Relaxed structures: I-43d Y2C3(100) on Fm-3m SrO(100)

1 cell of Y2C3(100) on 5 of SrO(100), with [001] along [01-3]; the film is strained by −1.0% and −1.0% in the plane and +1.2% along its normal. The learned potential PET-MAD placed the film on the substrate, for up to three pairs of terminations. DFT then relaxed up to 6 Å on each side of the interface, with the rest of the substrate held and the rest of the film rigid, and the same atoms of each slab alone.

The interface (36 C, 35 O, 35 Sr and 24 Y atoms), relaxed in r2SCAN+rVV10:
130
Lattice="3.6408 7.2816 0 -7.2816 3.6408 0 0 0 43.2" pbc="T T F"
Sr 0 0 6.874
O -1.821 1.816 6.945
Sr -3.641 3.641 6.874
Sr 0 3.641 6.874
O -5.462 5.457 6.945
O -1.822 5.457 6.945
O 1.819 5.457 6.945
Sr -3.641 7.282 6.874
Sr 0 7.282 6.874
O -1.822 9.098 6.945
O -0.001 0.001 9.425
Sr -1.82 1.822 9.424
O -3.642 3.642 9.425
O -0.001 3.642 9.425
Sr -5.461 5.463 9.424
Sr -1.82 5.463 9.424
Sr 1.821 5.463 9.424
O -3.642 7.283 9.425
O -0.001 7.283 9.425
Sr -1.82 9.104 9.424
Sr 0 0 12.005
O -1.82 1.82 12.005
Sr -3.641 3.641 12.005
Sr 0 3.641 12.005
O -5.461 5.461 12.005
O -1.82 5.461 12.005
O 1.82 5.461 12.005
Sr -3.641 7.282 12.005
Sr 0 7.282 12.005
O -1.82 9.102 12.005
O 0 0 14.58
Sr -1.82 1.82 14.58
O -3.641 3.641 14.58
O 0 3.641 14.58
Sr -5.461 5.461 14.58
Sr -1.82 5.461 14.58
Sr 1.82 5.461 14.58
O -3.641 7.282 14.58
O 0 7.282 14.58
Sr -1.82 9.102 14.58
Sr 0 0 17.154
O -1.82 1.82 17.154
Sr -3.641 3.641 17.154
Sr 0 3.641 17.154
O -5.461 5.461 17.154
O -1.82 5.461 17.154
O 1.82 5.461 17.154
Sr -3.641 7.282 17.154
Sr 0 7.282 17.154
O -1.82 9.102 17.154
O 0.005 0.028 19.744
Sr -1.829 1.821 19.663
O 0.042 3.634 19.745
O -3.648 3.659 19.747
Sr -5.425 5.431 19.737
Sr -1.829 5.447 19.746
Sr 1.829 5.478 19.746
O -0.014 7.267 19.725
Sr -1.854 9.132 19.701
O -3.661 7.259 19.758
O -1.826 1.809 22.063
O -1.903 9.14 22.122
Sr -0.028 3.458 22.218
Sr -0.03 7.468 22.207
O -1.74 5.425 22.302
O 1.787 5.496 22.339
Sr -3.626 7.319 22.342
Sr 0.014 0.083 22.415
Sr -3.677 3.49 22.461
O -5.37 5.427 22.563
Y -1.685 5.477 24.496
Y 1.522 5.482 24.542
C -3.159 7.018 25.079
Y -5.111 5.329 25.16
C 0.047 0.715 25.346
C -3.067 3.83 25.403
C -4.274 7.67 25.456
C -4.052 2.959 25.57
C 2.506 7.471 25.665
Y -2.597 9.382 25.8
C 0.025 5.272 26.281
Y -0.973 2.872 26.419
Y 0.186 7.766 26.555
C -0.626 5.355 27.469
Y 1.892 4.715 27.743
Y -2.885 6.282 27.675
C -5.341 5.731 27.799
C -1.708 8.446 28.02
C -3.037 8.79 28.076
C -2.267 1.838 28.326
C 0.765 2.518 28.279
Y -4.208 3.259 28.429
Y -0.281 0.361 28.524
C -2.241 1.804 29.697
Y -0.849 3.806 29.663
Y -0.102 7.137 29.709
C -3.035 4.875 30.11
C 1.521 4.855 30.099
C -2.504 6.092 30.096
C 2.071 6.064 30.105
C -5.955 3.66 30.473
Y -5.202 6.029 30.529
Y -3.036 8.558 30.53
Y -1.062 0.74 31.736
Y -3.55 2.915 31.737
C -5.939 3.649 31.812
C -1.006 3.531 32.148
C 0.063 7.467 32.145
C 0.122 2.85 32.427
C -1.097 8.088 32.426
Y 1.156 5.114 32.55
C -4.13 7.288 32.537
Y -2.117 5.824 32.551
Y -5.56 5.302 33.775
Y -2.687 9.279 33.778
C -4.107 7.283 33.885
C -3.32 4.249 34.026
C 2.353 6.687 34.026
C -0.958 0.616 34.4
C -3.644 3.036 34.392
Y -1.113 3.033 34.637
Y 0.154 7.91 34.636
C -0.485 5.476 34.664
Y 1.914 4.795 35.813
Y -2.874 6.152 35.808
C 0.858 2.536 36.041
C -0.482 5.463 35.962
C -1.82 8.406 36.043
C -5.227 5.979 36.384
C -3.015 8.611 36.389

The strained slab of I-43d Y2C3(100) alone (36 C and 24 Y atoms), relaxed in r2SCAN+rVV10:
60
Lattice="3.6408 7.2816 0 -7.2816 3.6408 0 0 0 25.6" pbc="T T F"
Y -1.94 5.323 6.799
Y 1.298 5.28 6.896
C -3.491 6.883 7.283
C -4.472 7.531 7.887
Y -5.339 5.225 8.111
C -0.14 0.464 8.208
C -4.131 2.991 8.206
C 2.446 6.948 8.19
Y -2.623 9.177 8.152
C -3.187 3.939 8.295
C -0.296 5.311 8.64
Y -1.049 2.963 8.943
Y 0.216 7.702 8.944
C -0.435 5.384 10.032
Y 1.886 4.648 10.103
Y -2.774 6.063 10.051
C -1.698 8.317 10.411
C 0.837 2.409 10.505
C -5.142 5.68 10.457
C -3.011 8.638 10.468
C -2.237 1.683 10.754
Y -0.249 0.283 10.895
Y -4.178 3.133 10.892
C -2.244 1.706 12.129
Y -0.797 3.7 12.105
Y -0.047 6.987 12.094
C 1.581 4.731 12.516
C -2.975 4.75 12.527
C 2.131 5.94 12.523
C -2.444 5.968 12.513
C -5.895 3.536 12.89
Y -5.142 5.905 12.946
Y -2.976 8.434 12.947
Y -1.002 0.616 14.153
Y -3.49 2.791 14.154
C -5.879 3.525 14.23
C -0.946 3.407 14.565
C 0.123 7.343 14.562
C 0.182 2.726 14.844
C -1.037 7.964 14.844
Y 1.217 4.99 14.967
Y -2.057 5.7 14.969
C -4.069 7.164 14.954
Y -5.5 5.178 16.192
Y -2.627 9.155 16.195
C -4.047 7.159 16.302
C -3.26 4.125 16.443
C 2.413 6.563 16.443
C -0.898 0.492 16.817
C -3.584 2.912 16.809
Y -1.053 2.909 17.054
C -0.425 5.351 17.081
Y 0.214 7.786 17.053
Y 1.974 4.671 18.23
Y -2.814 6.028 18.225
C -0.422 5.339 18.38
C 0.918 2.412 18.458
C -1.76 8.282 18.46
C -5.167 5.855 18.802
C -2.955 8.487 18.806

The interface (36 C, 35 O, 35 Sr and 24 Y atoms), relaxed in r2SCAN+rVV10:
130
Lattice="3.6408 7.2816 0 -7.2816 3.6408 0 0 0 43.2" pbc="T T F"
Sr 0 0 6.535
Sr -3.641 3.641 6.535
Sr 0 3.641 6.535
Sr -3.641 7.282 6.535
Sr 0 7.282 6.535
O -1.821 1.816 6.606
O -5.462 5.457 6.606
O -1.822 5.457 6.606
O 1.819 5.457 6.606
O -1.822 9.098 6.606
O -0.001 0.001 9.086
Sr -1.82 1.822 9.085
O -3.642 3.642 9.086
O -0.001 3.642 9.086
Sr -5.461 5.463 9.085
Sr -1.82 5.463 9.085
Sr 1.821 5.463 9.085
O -3.642 7.283 9.086
O -0.001 7.283 9.086
Sr -1.82 9.104 9.085
Sr 0 0 11.667
O -1.82 1.82 11.667
Sr -3.641 3.641 11.667
Sr 0 3.641 11.667
O -5.461 5.461 11.667
O -1.82 5.461 11.667
O 1.82 5.461 11.667
Sr -3.641 7.282 11.667
Sr 0 7.282 11.667
O -1.82 9.102 11.667
O 0 0 14.241
Sr -1.82 1.82 14.241
O -3.641 3.641 14.241
O 0 3.641 14.241
Sr -5.461 5.461 14.241
Sr -1.82 5.461 14.241
Sr 1.82 5.461 14.241
O -3.641 7.282 14.241
O 0 7.282 14.241
Sr -1.82 9.102 14.241
Sr 0 0 16.816
O -1.82 1.82 16.816
Sr -3.641 3.641 16.816
Sr 0 3.641 16.816
O -5.461 5.461 16.816
O -1.82 5.461 16.816
O 1.82 5.461 16.816
Sr -3.641 7.282 16.816
Sr 0 7.282 16.816
O -1.82 9.102 16.816
Sr -1.807 9.135 19.349
Sr -1.805 1.8 19.407
O 0.004 3.629 19.385
O -7.252 3.672 19.399
O -3.632 3.699 19.446
Sr -5.477 5.446 19.38
Sr -1.811 5.448 19.393
Sr 1.812 5.493 19.356
O -3.643 7.226 19.351
O -0.034 7.267 19.409
O 1.777 5.516 21.74
O -1.804 9.14 21.731
O -1.8 1.765 21.838
Sr -3.613 7.403 21.819
Sr -0.018 3.656 21.987
Sr 0.03 7.337 21.998
Sr -3.651 3.495 22.065
Sr 3.581 7.169 22.162
O -1.821 5.439 22.275
O -5.427 5.492 22.449
C -3.126 7.473 24.326
C -4.075 8.282 24.541
C -0.009 3.805 24.626
Y -1.871 5.414 24.575
Y -5.295 5.987 24.601
Y -1.477 1.923 25.928
C 0.218 3.75 25.927
Y 1.563 5.825 25.881
C 0.085 7.934 26.04
C 3.57 7.148 26.079
C -6.428 4.42 26.288
C -0.692 6.893 26.326
C -3.558 5.656 26.559
Y -4.301 3.305 26.766
Y -2.869 7.968 26.773
Y 1.313 2.754 27.913
Y -1.196 4.958 27.917
C -3.608 5.588 27.894
C -2.368 2.748 28.197
C -4.793 8.582 28.25
C -1.115 2.275 28.322
C 1.246 5.434 28.327
C -1.744 9.322 28.636
Y 3.528 7.106 28.722
Y 0.222 7.872 28.722
Y -3.952 4.022 29.947
Y -3.222 7.327 29.946
C -1.759 9.308 30.001
C -6.138 5.074 30.381
C -1.582 5.054 30.37
C -5.607 6.291 30.367
C -1.032 6.263 30.376
C 1.864 7.5 30.744
Y -1.024 2.587 30.8
Y 1.142 5.116 30.8
Y -0.526 8.216 32.006
Y -3.027 10.409 32.004
C 1.893 7.535 32.086
C -4.142 3.8 32.402
C -3.017 7.689 32.413
C -3.018 3.077 32.59
C -4.193 8.296 32.659
Y -1.927 5.325 32.825
Y -5.205 6.029 32.813
C 0.025 3.801 32.874
Y -1.436 1.868 33.935
Y 1.489 5.804 34.054
C -0.092 3.905 34.23
C -0.695 6.937 34.346
C -6.496 4.476 34.392
C -0.336 8.168 34.689
C -3.113 10.498 34.651
Y -4.253 3.294 34.79
C -3.693 5.725 34.891
Y -2.911 8.097 34.892
Y -1.133 5.104 36.032
Y -5.888 6.338 36.008
C -3.558 5.463 36.175
C 2.379 4.918 36.333
C 1.188 5.109 36.706

The strained slab of I-43d Y2C3(100) alone (36 C and 24 Y atoms), relaxed in r2SCAN+rVV10:
60
Lattice="3.6408 7.2816 0 -7.2816 3.6408 0 0 0 25.92" pbc="T T F"
C -3.244 7.358 6.665
C -4.098 8.243 6.984
C -0.079 3.74 7.064
Y -1.853 5.429 7.3
Y -5.339 6.109 7.289
C 0.034 3.923 8.368
Y 1.611 5.849 8.451
Y -1.438 1.935 8.563
C 0.162 7.972 8.661
C -3.668 10.79 8.728
C -0.695 6.969 8.818
C -6.433 4.481 8.889
C -3.506 5.639 9.136
Y -2.88 7.963 9.282
Y -4.301 3.325 9.365
Y 1.337 2.771 10.505
Y -1.181 4.972 10.487
C -3.591 5.626 10.494
C -1.052 2.37 10.909
C -2.346 2.737 10.851
C 2.486 4.985 10.851
C 1.218 5.399 10.898
C -1.747 9.319 11.209
Y 0.221 7.89 11.305
Y -3.72 10.751 11.321
Y -3.941 4.032 12.526
Y -3.212 7.338 12.525
C -1.748 9.318 12.581
C -1.572 5.064 12.949
C -5.597 6.302 12.946
C -6.128 5.084 12.96
C -1.022 6.274 12.955
C 1.874 7.511 13.323
Y -1.014 2.598 13.379
Y 1.153 5.126 13.38
Y -0.516 8.227 14.585
Y -3.017 10.42 14.583
C 1.904 7.546 14.665
C -4.132 3.81 14.982
C -3.007 7.699 14.992
C -3.008 3.088 15.169
C -4.182 8.306 15.238
Y -1.917 5.335 15.404
Y -5.195 6.039 15.392
C 0.036 3.811 15.453
Y -1.426 1.879 16.514
Y 1.499 5.814 16.633
C -0.081 3.915 16.809
C -0.685 6.947 16.925
C -6.485 4.486 16.971
C -3.103 10.509 17.23
C -0.326 8.179 17.268
Y -4.243 3.304 17.369
C -3.682 5.736 17.47
Y -2.901 8.108 17.471
Y -1.123 5.115 18.611
Y -5.878 6.348 18.587
C -3.548 5.474 18.755
C 2.39 4.929 18.912
C 1.199 5.12 19.285

The interface (36 C, 35 O, 35 Sr and 24 Y atoms), relaxed in r2SCAN+rVV10:
130
Lattice="3.6408 7.2816 0 -7.2816 3.6408 0 0 0 43.2" pbc="T T F"
Sr 0 0 6.662
O -1.821 1.816 6.733
Sr -3.641 3.641 6.662
Sr 0 3.641 6.662
O -5.462 5.457 6.733
O -1.822 5.457 6.733
O 1.819 5.457 6.733
Sr -3.641 7.282 6.662
Sr 0 7.282 6.662
O -1.822 9.098 6.733
O -0.001 0.001 9.214
Sr -1.82 1.822 9.213
O -3.642 3.642 9.214
O -0.001 3.642 9.214
Sr -5.461 5.463 9.213
Sr -1.82 5.463 9.213
Sr 1.821 5.463 9.213
O -3.642 7.283 9.214
O -0.001 7.283 9.214
Sr -1.82 9.104 9.213
Sr 0 0 11.794
O -1.82 1.82 11.794
Sr -3.641 3.641 11.794
Sr 0 3.641 11.794
O -5.461 5.461 11.794
O -1.82 5.461 11.794
O 1.82 5.461 11.794
Sr -3.641 7.282 11.794
Sr 0 7.282 11.794
O -1.82 9.102 11.794
O 0 0 14.368
Sr -1.82 1.82 14.368
O -3.641 3.641 14.368
O 0 3.641 14.368
Sr -5.461 5.461 14.368
Sr -1.82 5.461 14.368
Sr 1.82 5.461 14.368
O -3.641 7.282 14.368
O 0 7.282 14.368
Sr -1.82 9.102 14.368
Sr 0 0 16.943
O -1.82 1.82 16.943
Sr -3.641 3.641 16.943
Sr 0 3.641 16.943
O -5.461 5.461 16.943
O -1.82 5.461 16.943
O 1.82 5.461 16.943
Sr -3.641 7.282 16.943
Sr 0 7.282 16.943
O -1.82 9.102 16.943
Sr -1.805 1.816 19.511
O -3.645 3.576 19.521
O -0.035 3.612 19.537
Sr 1.831 5.437 19.514
Sr -5.476 5.483 19.515
Sr -1.821 5.46 19.473
O -3.61 7.307 19.537
O 0 7.344 19.519
O 3.638 7.281 19.516
Sr -1.84 9.106 19.511
O -1.824 5.457 21.848
O 1.844 5.402 21.916
O -5.492 5.517 21.917
Sr -3.62 3.76 22.058
Sr -0.016 7.156 22.055
Sr -0.008 0.006 22.152
Sr 0.032 3.711 22.198
Sr -3.679 7.207 22.186
O -1.801 1.747 22.535
O -1.861 9.17 22.525
C -3.188 3.583 24.624
C -0.471 7.312 24.612
Y -1.952 1.519 24.818
Y -1.703 9.38 24.779
C -0.006 0.008 24.858
C -4.134 4.384 24.878
C 0.481 6.519 24.875
Y 2.094 5.325 26.227
Y -5.743 5.59 26.229
C -3.55 10.855 26.152
C 0.089 3.973 26.426
C -3.733 6.934 26.416
C -0.758 3.012 26.708
C -2.876 7.884 26.698
C 0.052 9.073 26.969
Y -2.911 4.142 27.099
Y -0.723 6.787 27.093
Y -2.385 9.812 28.222
Y -1.266 1.116 28.264
C -3.634 1.852 28.295
C -4.856 4.732 28.526
C 1.214 6.199 28.496
C -6.103 5.209 28.671
C 2.445 5.681 28.661
C -1.821 5.453 28.996
Y 0.178 4.022 29.071
Y -3.815 6.894 29.074
Y -3.286 3.469 30.302
Y -0.375 7.445 30.303
C -1.823 5.449 30.358
C -1.646 1.195 30.726
C -1.096 2.405 30.733
C -2.561 8.496 30.737
C -2.03 9.714 30.724
C 1.8 3.652 31.087
Y -6.201 4.928 31.149
Y 2.543 5.991 31.097
Y -0.534 4.349 32.329
Y -3.078 6.545 32.344
C -5.441 7.286 32.444
C -3.084 3.664 32.755
C -0.619 7.183 32.754
C -4.206 4.412 32.871
C 0.546 6.497 32.866
Y -2.06 1.451 33.064
Y -1.617 9.479 33.205
C -0.03 0.126 33.501
Y 2.199 5.397 34.256
Y -5.732 5.666 34.32
C -6.846 3.46 34.762
C -0.651 2.978 34.932
C -0.328 4.266 34.983
C -3.1 7.66 35.037
Y -2.872 4.044 35.119
C -3.218 6.345 35.066
Y -0.715 6.645 35.101
C -0.149 9.059 35.254
Y -1.263 1.07 36.199
Y -2.362 9.474 36.432
C 0.083 8.978 36.554

The strained slab of I-43d Y2C3(100) alone (36 C and 24 Y atoms), relaxed in r2SCAN+rVV10:
60
Lattice="3.6408 7.2816 0 -7.2816 3.6408 0 0 0 25.6" pbc="T T F"
C -3.272 3.445 6.754
C -0.493 7.362 6.755
C -4.15 4.287 7.099
C 0.388 6.524 7.101
C 3.583 7.239 7.129
Y -2.016 1.41 7.297
Y -1.744 9.399 7.287
C 3.602 7.206 8.434
Y 2.017 5.285 8.527
Y -5.783 5.525 8.524
C 0.039 3.934 8.784
C -3.805 6.871 8.775
C -0.827 2.971 8.993
C -2.943 7.832 9.005
C -0.067 9.053 9.279
Y -2.985 4.089 9.363
Y -0.775 6.741 9.367
Y -1.329 1.058 10.577
C -0.056 9.076 10.619
Y -2.452 9.762 10.556
C 1.154 6.124 10.844
C -4.929 4.704 10.868
C -6.202 5.103 10.972
C 2.418 5.689 10.96
C -1.884 5.393 11.294
Y 0.102 3.976 11.382
Y -3.857 6.836 11.388
Y -3.344 3.414 12.606
Y -0.433 7.391 12.607
C -1.881 5.395 12.661
C -1.704 1.141 13.03
C -1.155 2.35 13.036
C -2.62 8.442 13.04
C -2.089 9.66 13.027
C 1.741 3.598 13.39
Y 2.484 5.937 13.401
Y -6.259 4.874 13.452
Y -0.592 4.295 14.633
Y -3.136 6.491 14.648
C 1.782 3.591 14.748
C -3.142 3.61 15.058
C -0.678 7.129 15.057
C -4.264 4.358 15.174
C 0.487 6.443 15.17
Y -2.119 1.397 15.367
Y -1.675 9.425 15.509
C -0.088 0.072 15.804
Y 2.141 5.343 16.56
Y -5.79 5.612 16.623
C -3.264 10.688 17.066
C -0.709 2.924 17.236
C -0.386 4.212 17.287
C -3.158 7.606 17.341
Y -2.931 3.99 17.422
C -3.276 6.291 17.37
Y -0.773 6.591 17.404
C -0.207 9.005 17.558
Y -1.321 1.016 18.502
Y -2.421 9.42 18.735
C 0.025 8.924 18.858
